Relaxed surfaces of CrCuO2 (R-3m)

Miller indices refer to the conventional cell with roughly a = 3.0 Å, c = 17.1 Å. A slab's termination, or an adsorbate's site, needn't be the most stable one. Unless it was free, the lattice is the bulk crystal's, which may come from another functional.

A (01-12) slab with OH added as an adsorbate (Cr8Cu8HO17, net moment 1 μB), relaxed in RPBE with the first 18 atoms held:
34
Lattice="0 6.002 0 -6.0725 0 0 0 0 22.8977" pbc="T T F"
O -2.05 0.042 5.974
O -2.05 3.043 5.974
Cu -3.833 0.038 6.505
Cr -0.954 1.544 6.537
Cu -3.833 3.039 6.505
Cr -0.954 4.545 6.537
O -5.671 0.041 6.935
O -5.671 3.042 6.935
O -1.247 1.484 8.45
O -1.247 4.485 8.45
Cu -3.062 1.484 8.935
Cr -6.06 2.983 8.931
Cu -3.062 4.485 8.935
Cr -6.06 5.984 8.931
O -4.847 1.484 9.492
O -4.847 4.485 9.492
O -0.458 0.017 10.906
O -0.458 3.018 10.906
Cu -2.263 0.031 11.467
Cr -5.303 1.496 11.47
Cu -2.243 3.018 11.45
Cr -5.302 4.538 11.465
O -4.058 3.022 11.935
O -4.067 0.025 12.013
O -5.718 1.454 13.426
O -5.717 4.46 13.453
Cr -4.387 2.94 13.83
Cu -1.48 4.499 13.822
Cu -1.49 1.464 13.858
Cr -4.443 5.944 14.105
O -3.267 4.517 14.282
O -3.264 1.49 14.419
O -5.174 0.031 15.772
H -4.609 0.556 16.369
